Relaxed structures from a DFT study of these cases:
- an O vacancy near the interface of monoclinic HfO2(001) on amorphous SiO2
- an O vacancy with added 2 H near the interface of monoclinic HfO2(001) on amorphous SiO2

They can include metastable forms and reference structures, such as a clean host or a free molecule. Learned potentials proposed many of the starting structures, and made any amorphous part.

A periodic cell (HHf50O178Si39, charge +1), relaxed in r2SCAN:
268
Lattice="11.4649 0 0 0.1224 11.5557 0 0 0 26.6217" pbc="T T T"
O 0.53 4.085 0.047
O 2.889 8.69 0.034
O 10.486 1.814 0.092
O 7.908 8.831 0.085
O 3.497 11.33 0.061
O 1.194 6.762 0.205
O 6.165 4.224 0.298
O 2.78 2.297 0.515
O 9.65 5.303 0.517
O 0.59 9.326 0.5
O 7.379 0.167 0.612
O 5.426 7.076 0.706
Hf 3.517 6.803 0.934
Hf 5.595 11.526 0.928
Hf 10.003 9.015 0.978
Hf 0.768 2.236 1.212
Hf 7.782 4.489 1.236
Hf 9.077 0.763 1.371
Hf 4.733 3.262 1.374
Hf 2.397 10.112 1.536
Hf 0.141 5.587 1.577
O 3.611 4.926 1.723
Hf 6.814 7.966 1.677
O 1.201 0.321 1.758
O 8.283 2.658 1.773
O 5.859 9.719 1.857
O 10.642 7.359 1.99
O 5.485 1.458 2.358
O 7.743 6.16 2.45
O 10.127 10.697 2.378
O 0.924 3.775 2.536
O 3.282 8.385 2.532
O 10.806 1.751 2.721
O 8.616 8.668 2.699
O 3.924 11.017 2.7
O 6.301 4.011 2.814
O 1.691 6.282 2.805
O 3.581 2.88 3.224
O 10.331 5.118 3.211
O 8.122 0.552 3.258
O 1.263 9.757 3.261
O 5.876 7.577 3.478
Hf 0.204 0.018 3.646
Hf 7.168 2.309 3.704
Hf 2.617 4.63 3.705
Hf 9.499 6.974 3.707
Hf 4.837 9.353 3.736
Hf 3.956 1.08 4.053
Hf 10.873 3.357 4.15
Hf 1.772 7.942 4.124
Hf 8.667 10.299 4.091
Hf 6.322 5.684 4.179
O 1.939 0.797 4.389
O 6.649 10.032 4.432
O 8.867 3.046 4.487
O 4.326 5.393 4.462
O 11.231 7.561 4.548
O 5.865 1.329 5.019
O 10.549 10.561 5.025
O 1.322 3.64 5.091
O 8.231 5.935 5.104
O 3.652 8.256 5.134
O 11.154 1.476 5.322
O 4.365 10.735 5.315
O 6.616 3.789 5.379
O 2.068 6.085 5.401
O 8.952 8.395 5.354
O 3.594 2.047 5.907
O 10.507 4.385 5.947
O 1.364 8.972 5.906
O 8.276 11.304 5.905
O 5.961 6.592 6.04
Hf 1.585 1.74 6.294
Hf 10.852 8.62 6.34
Hf 6.276 10.962 6.288
Hf 8.49 4.063 6.355
Hf 3.93 6.357 6.376
Hf 9.903 0.418 6.706
Hf 5.327 2.756 6.722
Hf 3.107 9.655 6.738
Hf 0.779 5.068 6.791
Hf 7.705 7.35 6.787
O 2.136 11.446 7.02
O 8.97 2.238 7.114
O 4.371 4.535 7.127
O 6.715 9.126 7.078
O 11.321 6.859 7.222
O 6.213 1.044 7.642
O 10.883 10.276 7.627
O 1.655 3.349 7.702
O 4.007 7.956 7.749
O 8.581 5.652 7.76
O 0.099 1.29 7.935
O 4.78 10.52 7.91
O 7.019 3.625 7.988
O 2.449 5.915 8.031
O 9.352 8.193 8.016
O 8.828 0.081 8.504
O 4.287 2.435 8.534
O 2.01 9.299 8.494
O 11.158 4.708 8.612
O 6.671 7.035 8.671
Hf 7.913 1.872 8.904
Hf 5.667 8.807 8.936
Hf 1.089 11.113 8.873
Hf 3.326 4.21 8.978
Hf 10.231 6.516 9.07
Hf 4.704 0.596 9.281
Hf 0.162 2.894 9.372
Hf 7.1 5.207 9.442
Hf 9.382 9.829 9.352
Hf 2.496 7.555 9.454
O 2.706 0.255 9.649
O 7.392 9.538 9.706
O 9.638 2.437 9.855
O 5.095 4.888 9.854
O 0.533 7.096 9.911
O 6.594 0.839 10.24
O 11.265 10.127 10.19
O 2.029 3.175 10.293
O 8.97 5.381 10.396
O 4.436 7.733 10.379
O 0.461 0.99 10.534
O 7.335 3.291 10.531
O 5.135 10.232 10.497
O 2.834 5.602 10.633
O 9.692 7.923 10.707
O 4.319 1.612 11.063
O 2.115 8.835 11.098
O 8.971 10.954 11.122
O 11.256 3.86 11.252
Hf 2.313 1.204 11.525
O 6.715 6.105 11.505
Hf 9.216 3.616 11.593
Hf 4.708 5.911 11.637
Hf 7.061 10.457 11.594
Hf 0.118 8.247 11.705
Hf 6.131 2.189 11.794
Hf 10.754 11.533 11.827
Hf 3.863 9.459 11.895
Hf 1.557 4.586 12.034
O 7.524 8.75 12.348
O 3.027 11.135 12.335
Hf 8.412 7.021 12.367
O 5.006 3.846 12.489
O 1.466 6.874 12.567
O 11 9.829 12.698
O 9.64 1.652 12.786
O 2.539 2.881 12.838
O 7.214 0.66 12.869
O 7.608 3.064 13.047
O 4.013 7.699 12.992
O 0.704 0.657 13.132
O 9.354 4.929 13.084
O 5.461 10.496 13.074
O 10.483 7.065 13.152
O 3.285 5.385 13.275
Si 3.994 3.086 13.545
O 4.777 1.58 13.6
Si 8.252 1.696 13.645
Si 2.717 6.88 13.591
O 0.477 4.775 13.652
Si 10.589 5.582 13.93
Si 5.034 0.03 14.237
O 8.065 6.919 14.337
O 1.6 9.824 14.253
Si 0.841 11.296 14.457
O 10.791 11.04 15.034
O 3.868 3.492 15.058
O 2.297 7.405 15.066
O 3.93 11.004 15.073
O 8.206 1.661 15.268
O 6.142 0.23 15.382
O 10.405 5.401 15.528
Si 1.594 8.798 15.525
O 8.942 9.127 15.487
O 1.537 0.42 15.701
Si 8.214 7.678 15.737
O 11.503 8.641 15.913
Si 10.331 9.78 15.962
Si 6.89 1.374 16.229
Si 2.906 11.116 16.303
O 6 2.732 16.41
O 6.753 7.866 16.378
Si 4.608 3.576 16.48
O 2.417 9.6 16.685
O 4.784 5.157 16.751
O 9.026 6.931 16.957
Si 10.246 5.878 17.061
O 3.549 2.973 17.531
O 10.192 10.319 17.463
O 3.439 0.318 17.558
O 0.142 6.594 17.567
O 4.563 7.707 17.633
O 7.195 0.776 17.7
Si 6.075 8.312 17.758
Si 4.194 6.144 17.898
O 6.305 9.899 17.857
O 2.613 5.981 18.074
O 10.001 4.701 18.193
Si 3.088 1.684 18.37
O 1.507 1.686 18.672
Si 7.022 11.073 18.708
Si 1.207 6.36 18.75
Si 10.051 10.564 19.037
O 4.954 5.658 19.241
O 6.655 7.677 19.152
O 10.744 0.343 19.421
O 8.458 10.673 19.366
Si 10.711 4.369 19.645
O 1.361 7.695 19.632
O 3.968 1.718 19.71
O 0.662 5.158 19.686
Si 0.377 1.453 19.813
O 11.001 2.815 19.933
O 10.744 9.347 19.863
O 5.939 11.369 19.872
Si 6.141 6.416 20.022
O 7.375 5.423 20.287
O 1.799 10.122 20.44
Si 0.719 8.902 20.463
Si 4.806 0.761 20.693
O 9.802 4.842 20.903
O 1.169 1.006 21.182
Si 8.329 4.977 21.51
O 5.485 6.803 21.47
O 5.818 1.668 21.558
Si 2.17 11.237 21.568
O 3.782 11.522 21.564
O 5.219 4.165 21.968
O 0.516 8.476 22.024
O 7.75 3.562 22.116
Si 6.25 2.978 22.368
Si 5.037 5.673 22.537
O 8.302 6.15 22.661
O 1.67 10.613 23.01
O 3.549 5.811 23.092
Si 0.703 9.33 23.377
O 6 5.797 23.84
O 6.085 2.502 23.923
O 10.72 9.785 23.932
Si 7.403 6.548 23.954
O 7.121 8.129 24.204
O 10.123 0.689 24.317
O 11.23 2.979 24.413
O 1.723 4.656 24.363
O 8.23 10.43 24.51
O 3.563 1.444 24.592
Si 3.226 5.179 24.556
O 1.306 8.413 24.57
O 10.731 5.511 24.75
Si 9.783 10.762 24.787
Si 4.834 2.452 24.92
O 4.152 3.906 24.98
Si 0.338 4.351 25.054
Si 11.093 1.599 25.193
O 8.154 6.012 25.289
Si 7.314 9.335 25.258
H 5.038 9.656 25.349
O 5.861 10.085 25.621
O 1.137 1.061 25.651
O 3.443 6.261 25.68
Si 9.693 6.213 25.763
Si 2.77 1.109 25.968
O 10.123 7.73 25.997
Si 1.38 8.237 26.165
O 5.235 1.859 26.399
O 9.937 10.756 26.407

A periodic cell (HHf50O178Si39, charge -1), relaxed in r2SCAN:
268
Lattice="11.4649 0 0 0.1224 11.5557 0 0 0 26.6217" pbc="T T T"
O 10.508 1.817 0.102
O 0.554 4.042 0.054
O 2.891 8.609 0.079
O 7.96 8.821 0.131
O 3.474 11.284 0.09
O 6.136 4.131 0.304
O 1.249 6.668 0.312
O 2.811 2.258 0.521
O 7.481 0.24 0.627
O 9.651 5.226 0.558
O 0.609 9.229 0.564
Hf 5.717 11.379 0.631
O 5.492 6.979 0.746
Hf 3.572 6.751 0.927
Hf 10.019 8.981 0.986
Hf 0.795 2.193 1.212
Hf 7.748 4.461 1.241
Hf 9.164 0.748 1.389
Hf 4.716 3.157 1.379
Hf 2.412 10.049 1.537
Hf 0.14 5.535 1.602
Hf 6.835 7.974 1.674
O 1.197 0.271 1.776
O 8.311 2.659 1.808
O 3.611 4.88 1.766
O 5.836 9.706 1.86
O 10.64 7.307 2.03
O 5.474 1.417 2.353
O 10.144 10.658 2.43
O 7.754 6.138 2.469
O 0.92 3.73 2.55
O 3.289 8.309 2.568
O 10.823 1.714 2.739
O 8.623 8.643 2.735
O 6.299 3.998 2.828
O 3.84 10.93 2.802
O 1.647 6.221 2.893
O 3.549 2.824 3.232
O 8.153 0.531 3.283
O 10.328 5.08 3.262
O 1.261 9.707 3.289
O 5.894 7.56 3.496
Hf 7.155 2.263 3.671
Hf 2.629 4.591 3.709
Hf 9.503 6.941 3.716
Hf 4.836 9.327 3.74
Hf 0.349 11.524 3.653
Hf 3.981 1.024 4.02
Hf 1.775 7.902 4.135
Hf 8.678 10.279 4.096
Hf 10.866 3.32 4.155
Hf 6.324 5.667 4.17
O 1.942 0.775 4.411
O 6.656 10.017 4.447
O 8.858 3.009 4.513
O 4.328 5.372 4.487
O 11.229 7.538 4.584
O 5.872 1.292 5.031
O 1.313 3.614 5.11
O 8.224 5.904 5.127
O 10.557 10.525 5.061
O 3.655 8.228 5.163
O 11.155 1.444 5.343
O 6.604 3.763 5.391
O 2.075 6.057 5.449
O 8.949 8.366 5.383
O 4.379 10.703 5.354
O 3.603 2.026 5.907
O 1.37 8.947 5.937
O 8.286 11.278 5.933
O 10.504 4.354 5.975
O 5.964 6.574 6.059
Hf 1.599 1.722 6.283
Hf 8.483 4.038 6.346
Hf 10.854 8.605 6.346
Hf 6.285 10.945 6.29
Hf 3.936 6.34 6.386
Hf 9.91 0.399 6.709
Hf 5.324 2.731 6.71
Hf 3.113 9.635 6.742
Hf 0.777 5.045 6.79
Hf 7.706 7.329 6.788
O 2.141 11.428 7.04
O 8.974 2.219 7.135
O 4.372 4.516 7.145
O 6.714 9.106 7.098
O 11.318 6.839 7.243
O 6.218 1.034 7.657
O 1.66 3.34 7.718
O 10.887 10.264 7.654
O 8.582 5.639 7.78
O 4.012 7.943 7.776
O 4.787 10.509 7.936
O 0.106 1.28 7.95
O 7.023 3.615 8.001
O 9.355 8.184 8.036
O 2.455 5.906 8.06
O 8.835 0.074 8.527
O 4.286 2.419 8.544
O 2.017 9.289 8.516
O 11.16 4.698 8.637
O 6.674 7.026 8.695
Hf 7.92 1.864 8.905
Hf 5.674 8.8 8.944
Hf 1.096 11.103 8.876
Hf 3.33 4.197 8.981
Hf 10.237 6.507 9.07
Hf 4.712 0.588 9.283
Hf 0.168 2.883 9.372
Hf 7.106 5.196 9.439
Hf 9.389 9.821 9.356
Hf 2.504 7.546 9.458
O 2.714 0.245 9.668
O 7.398 9.539 9.718
O 9.642 2.435 9.875
O 5.099 4.887 9.866
O 0.535 7.1 9.923
O 11.269 10.119 10.208
O 6.598 0.832 10.255
O 2.029 3.166 10.306
O 8.969 5.384 10.418
O 4.436 7.726 10.404
O 0.464 0.983 10.537
O 7.34 3.288 10.54
O 5.143 10.225 10.515
O 2.835 5.593 10.648
O 9.692 7.923 10.723
O 4.325 1.615 11.072
O 2.119 8.846 11.112
O 8.974 10.953 11.138
O 11.261 3.86 11.27
Hf 2.318 1.208 11.524
O 6.716 6.105 11.529
Hf 9.223 3.625 11.6
Hf 4.71 5.919 11.639
Hf 7.065 10.459 11.6
Hf 0.12 8.258 11.703
Hf 6.136 2.192 11.794
Hf 10.755 11.536 11.829
Hf 3.86 9.467 11.907
Hf 1.558 4.591 12.039
Hf 8.418 7.023 12.364
O 7.521 8.748 12.353
O 3.043 11.149 12.358
O 5.008 3.853 12.486
O 1.465 6.884 12.566
O 11.007 9.839 12.709
O 9.645 1.66 12.798
O 2.541 2.891 12.844
O 7.218 0.669 12.881
O 4.004 7.73 13.028
O 0.719 0.682 13.116
O 7.61 3.075 13.053
O 9.365 4.932 13.107
O 5.476 10.507 13.088
O 10.49 7.076 13.156
O 3.287 5.409 13.283
Si 3.999 3.095 13.539
O 4.773 1.59 13.607
Si 2.706 6.9 13.602
Si 8.255 1.708 13.651
O 0.486 4.789 13.668
Si 10.598 5.6 13.943
Si 5.036 0.043 14.244
O 8.083 6.946 14.344
O 1.593 9.851 14.258
Si 0.851 11.33 14.446
O 3.882 3.534 15.041
O 10.79 11.112 15.001
O 2.25 7.431 15.07
O 3.939 10.997 15.075
O 8.208 1.685 15.274
O 6.131 0.277 15.395
O 8.927 9.205 15.424
O 10.425 5.455 15.546
Si 1.568 8.834 15.538
O 1.553 0.451 15.685
Si 8.237 7.745 15.72
O 11.474 8.732 15.937
Si 10.299 9.872 15.942
Si 6.883 1.427 16.232
Si 2.912 11.139 16.301
O 6.014 2.802 16.389
O 6.783 7.894 16.39
Si 4.613 3.638 16.464
O 4.764 5.221 16.734
O 2.41 9.629 16.689
O 9.099 7.062 16.94
Si 10.295 5.987 17.067
O 10.09 10.46 17.41
O 3.453 0.363 17.535
O 3.553 3.024 17.497
O 0.218 6.667 17.544
O 4.599 7.76 17.647
O 7.168 0.849 17.709
Si 6.114 8.356 17.773
O 6.357 9.941 17.842
Si 4.223 6.199 17.918
O 10.001 4.852 18.221
O 2.65 6.059 18.152
Si 3.085 1.736 18.336
O 1.497 1.754 18.574
Si 7.012 11.137 18.717
Si 1.234 6.488 18.79
Si 10.037 10.672 19.005
O 5.034 5.685 19.218
O 6.686 7.729 19.173
O 10.734 0.454 19.366
O 8.451 10.781 19.383
O 1.37 7.841 19.627
Si 0.384 1.556 19.747
O 3.971 1.792 19.665
Si 10.72 4.488 19.662
O 0.655 5.299 19.724
O 10.748 9.433 19.745
O 11.016 2.926 19.837
O 5.886 11.398 19.84
Si 6.177 6.463 20.047
O 7.422 5.491 20.326
O 1.748 10.273 20.449
Si 0.685 9.033 20.488
Si 4.783 0.825 20.67
O 9.822 4.888 20.949
O 1.201 1.189 21.098
O 3.633 0.089 21.548
O 5.854 1.729 21.468
O 5.483 6.833 21.475
Si 8.351 5.022 21.565
Si 2.121 11.389 21.594
O 5.242 4.203 21.945
O 0.351 8.63 21.998
O 7.765 3.593 22.128
Si 6.259 3.004 22.344
Si 5.04 5.699 22.545
O 8.313 6.165 22.733
H 2.523 8.862 22.984
O 1.539 10.924 23.015
O 3.546 5.8 23.081
Si 1.113 9.252 23.358
O 5.999 5.795 23.849
O 6.062 2.468 23.872
Si 7.393 6.556 24.025
O 11.107 9.787 24.128
O 7.115 8.112 24.292
O 10.137 0.647 24.353
O 11.268 2.938 24.408
O 1.705 4.672 24.358
Si 3.221 5.155 24.537
O 8.469 10.251 24.48
O 3.545 1.393 24.584
O 1.226 8.122 24.648
O 10.689 5.434 24.778
Si 9.998 10.652 24.81
Si 4.816 2.405 24.88
O 4.13 3.855 24.908
Si 0.34 4.315 25.066
Si 11.11 1.563 25.195
Si 7.367 9.382 25.28
O 8.126 5.955 25.353
O 1.145 1.053 25.711
O 3.491 6.179 25.7
O 6.047 10.223 25.657
Si 9.677 6.143 25.807
Si 2.781 1.053 25.974
O 10.125 7.644 26.068
Si 1.379 8.13 26.206
O 5.24 1.802 26.349
O 10.018 10.735 26.468

A periodic cell (HHf50O178Si39, net moment 1 μB), relaxed in r2SCAN:
268
Lattice="11.4649 0 0 0.1224 11.5557 0 0 0 26.6217" pbc="T T T"
O 0.526 4.086 0.041
O 10.483 1.843 0.093
O 2.872 8.648 0.079
O 7.93 8.847 0.108
O 3.44 11.325 0.078
O 1.162 6.738 0.19
O 6.139 4.169 0.29
O 2.77 2.3 0.5
O 9.64 5.301 0.526
O 0.58 9.316 0.5
O 7.442 0.259 0.613
O 5.45 7.019 0.746
Hf 5.667 11.411 0.682
Hf 3.54 6.787 0.942
Hf 9.987 9.023 0.969
Hf 0.771 2.239 1.212
Hf 7.748 4.499 1.229
Hf 9.114 0.794 1.392
Hf 4.716 3.199 1.375
Hf 2.398 10.104 1.539
Hf 0.127 5.59 1.574
O 3.602 4.904 1.74
Hf 6.816 7.994 1.672
O 1.182 0.319 1.764
O 8.299 2.695 1.795
O 5.848 9.734 1.882
O 10.626 7.362 1.993
O 5.465 1.453 2.352
O 10.123 10.697 2.39
O 0.907 3.779 2.533
O 7.742 6.171 2.454
O 3.284 8.361 2.556
O 10.806 1.754 2.73
O 8.608 8.675 2.716
O 6.288 4.029 2.812
O 1.672 6.281 2.81
O 3.852 10.975 2.764
O 3.538 2.861 3.222
O 10.325 5.124 3.226
O 8.135 0.566 3.276
O 1.241 9.743 3.263
O 5.882 7.587 3.49
Hf 0.206 0.01 3.645
Hf 7.137 2.303 3.678
Hf 2.613 4.626 3.689
Hf 9.489 6.977 3.704
Hf 4.83 9.358 3.739
Hf 3.968 1.061 4.019
Hf 10.853 3.36 4.146
Hf 1.767 7.94 4.12
Hf 8.662 10.309 4.089
Hf 6.313 5.694 4.166
O 1.931 0.795 4.397
O 6.649 10.038 4.447
O 8.848 3.047 4.495
O 4.316 5.398 4.466
O 11.222 7.564 4.555
O 5.86 1.321 5.025
O 10.543 10.557 5.037
O 1.305 3.642 5.091
O 8.217 5.934 5.109
O 3.643 8.254 5.15
O 11.144 1.475 5.329
O 4.366 10.732 5.339
O 6.594 3.787 5.378
O 2.057 6.084 5.408
O 8.944 8.393 5.367
O 3.59 2.05 5.897
O 1.358 8.977 5.913
O 8.274 11.304 5.92
O 10.493 4.386 5.955
O 5.952 6.593 6.048
Hf 1.586 1.742 6.278
Hf 8.474 4.06 6.341
Hf 10.846 8.623 6.335
Hf 6.274 10.965 6.289
Hf 3.922 6.361 6.371
Hf 9.9 0.421 6.702
Hf 5.313 2.753 6.709
Hf 3.102 9.657 6.736
Hf 0.769 5.067 6.78
Hf 7.697 7.35 6.782
O 2.132 11.45 7.03
O 8.963 2.24 7.122
O 4.359 4.536 7.13
O 6.708 9.126 7.091
O 11.311 6.86 7.227
O 6.206 1.051 7.649
O 10.876 10.28 7.636
O 1.648 3.356 7.703
O 8.572 5.655 7.765
O 4 7.959 7.76
O 0.095 1.294 7.942
O 4.776 10.523 7.925
O 7.011 3.631 7.989
O 2.44 5.921 8.036
O 9.346 8.197 8.026
O 8.822 0.086 8.514
O 4.275 2.434 8.535
O 2.002 9.302 8.501
O 11.151 4.712 8.619
O 6.663 7.038 8.68
Hf 7.907 1.877 8.898
Hf 5.662 8.81 8.936
Hf 1.083 11.117 8.87
Hf 3.317 4.212 8.97
Hf 10.226 6.519 9.065
Hf 4.699 0.6 9.278
Hf 9.376 9.835 9.349
Hf 0.156 2.897 9.366
Hf 7.096 5.209 9.431
Hf 2.49 7.559 9.449
O 2.702 0.253 9.66
O 7.387 9.539 9.717
O 9.632 2.442 9.861
O 5.089 4.894 9.854
O 0.525 7.106 9.914
O 6.587 0.84 10.245
O 11.256 10.128 10.197
O 2.02 3.176 10.296
O 8.96 5.385 10.401
O 4.426 7.735 10.387
O 0.455 0.993 10.538
O 7.327 3.295 10.53
O 5.131 10.233 10.506
O 2.824 5.603 10.633
O 9.684 7.922 10.722
O 4.313 1.617 11.068
O 2.107 8.845 11.102
O 8.963 10.957 11.13
O 11.249 3.868 11.256
Hf 2.308 1.209 11.523
O 6.709 6.114 11.517
Hf 9.21 3.627 11.588
Hf 4.703 5.92 11.628
Hf 7.055 10.459 11.597
Hf 0.111 8.254 11.705
Hf 6.127 2.194 11.789
Hf 10.747 11.537 11.825
Hf 3.85 9.467 11.896
Hf 1.55 4.591 12.03
Hf 8.41 7.027 12.368
O 7.522 8.757 12.363
O 3.024 11.146 12.351
O 5.001 3.851 12.485
O 1.459 6.882 12.566
O 10.998 9.837 12.706
O 9.635 1.657 12.79
O 2.532 2.887 12.841
O 7.205 0.667 12.873
O 7.602 3.073 13.045
O 4.003 7.717 13.003
O 0.694 0.664 13.137
O 9.352 4.933 13.091
O 5.456 10.502 13.082
O 10.481 7.071 13.164
O 3.283 5.396 13.271
Si 3.99 3.094 13.539
O 4.769 1.588 13.606
Si 8.245 1.705 13.642
Si 2.71 6.888 13.589
O 0.477 4.784 13.658
Si 10.587 5.586 13.936
Si 5.026 0.038 14.239
O 8.073 6.93 14.35
O 1.593 9.829 14.259
Si 0.831 11.299 14.458
O 3.871 3.515 15.05
O 10.784 11.047 15.045
O 2.285 7.407 15.068
O 3.926 11.012 15.084
O 8.198 1.676 15.266
O 6.135 0.242 15.385
O 10.403 5.398 15.538
Si 1.587 8.801 15.529
O 8.934 9.144 15.515
O 1.528 0.424 15.703
Si 8.22 7.685 15.749
O 11.496 8.648 15.923
Si 10.329 9.792 15.98
Si 6.884 1.387 16.227
Si 2.895 11.12 16.307
O 5.99 2.742 16.416
O 6.758 7.859 16.396
Si 4.597 3.587 16.477
O 2.411 9.602 16.688
O 4.775 5.165 16.76
O 9.042 6.944 16.967
Si 10.256 5.885 17.07
O 3.525 2.978 17.51
O 10.208 10.334 17.482
O 3.416 0.324 17.567
O 0.163 6.591 17.562
O 4.567 7.719 17.644
O 7.2 0.791 17.695
Si 6.079 8.326 17.768
O 6.314 9.913 17.848
Si 4.204 6.155 17.915
O 2.625 5.991 18.111
O 10.004 4.725 18.22
Si 3.074 1.698 18.368
O 1.497 1.711 18.685
Si 7.023 11.09 18.705
Si 1.212 6.383 18.765
Si 10.053 10.591 19.055
O 4.983 5.67 19.245
O 6.654 7.709 19.171
O 10.732 0.381 19.433
O 8.457 10.693 19.368
O 1.357 7.735 19.62
O 3.972 1.747 19.693
Si 10.708 4.404 19.68
O 0.656 5.198 19.715
Si 0.373 1.481 19.835
O 10.75 9.384 19.891
O 5.929 11.389 19.855
O 11.006 2.85 19.963
Si 6.146 6.447 20.046
O 7.391 5.472 20.319
O 1.81 10.155 20.442
Si 0.732 8.934 20.478
Si 4.815 0.797 20.683
O 9.802 4.88 20.938
O 1.166 1.027 21.197
O 5.844 1.723 21.503
O 5.467 6.836 21.477
O 3.665 0.016 21.556
Si 8.331 5.027 21.557
Si 2.182 11.264 21.581
O 5.22 4.204 21.968
O 0.549 8.493 22.032
O 7.749 3.606 22.144
Si 6.246 3.012 22.364
Si 5.029 5.707 22.554
H 6.082 10.334 22.616
O 8.293 6.198 22.703
O 1.699 10.627 23.016
O 3.535 5.836 23.092
Si 0.738 9.341 23.397
O 6.054 2.488 23.895
O 5.991 5.826 23.851
O 10.763 9.808 23.942
Si 7.381 6.601 23.999
O 10.117 0.7 24.318
O 1.694 4.691 24.346
O 7.099 8.164 24.262
O 11.231 2.985 24.403
Si 3.207 5.182 24.548
O 8.267 10.412 24.494
O 3.523 1.433 24.575
O 1.331 8.41 24.58
O 10.691 5.499 24.748
Si 9.797 10.765 24.794
Si 4.799 2.436 24.891
O 4.125 3.893 24.922
Si 0.321 4.361 25.053
Si 11.082 1.611 25.193
O 8.126 6.02 25.323
Si 7.259 9.417 25.294
O 1.117 1.065 25.655
O 3.442 6.23 25.698
O 5.926 10.202 25.714
Si 9.675 6.215 25.775
Si 2.75 1.095 25.964
O 10.126 7.727 25.994
Si 1.373 8.222 26.18
O 5.208 1.834 26.361
O 9.966 10.77 26.413
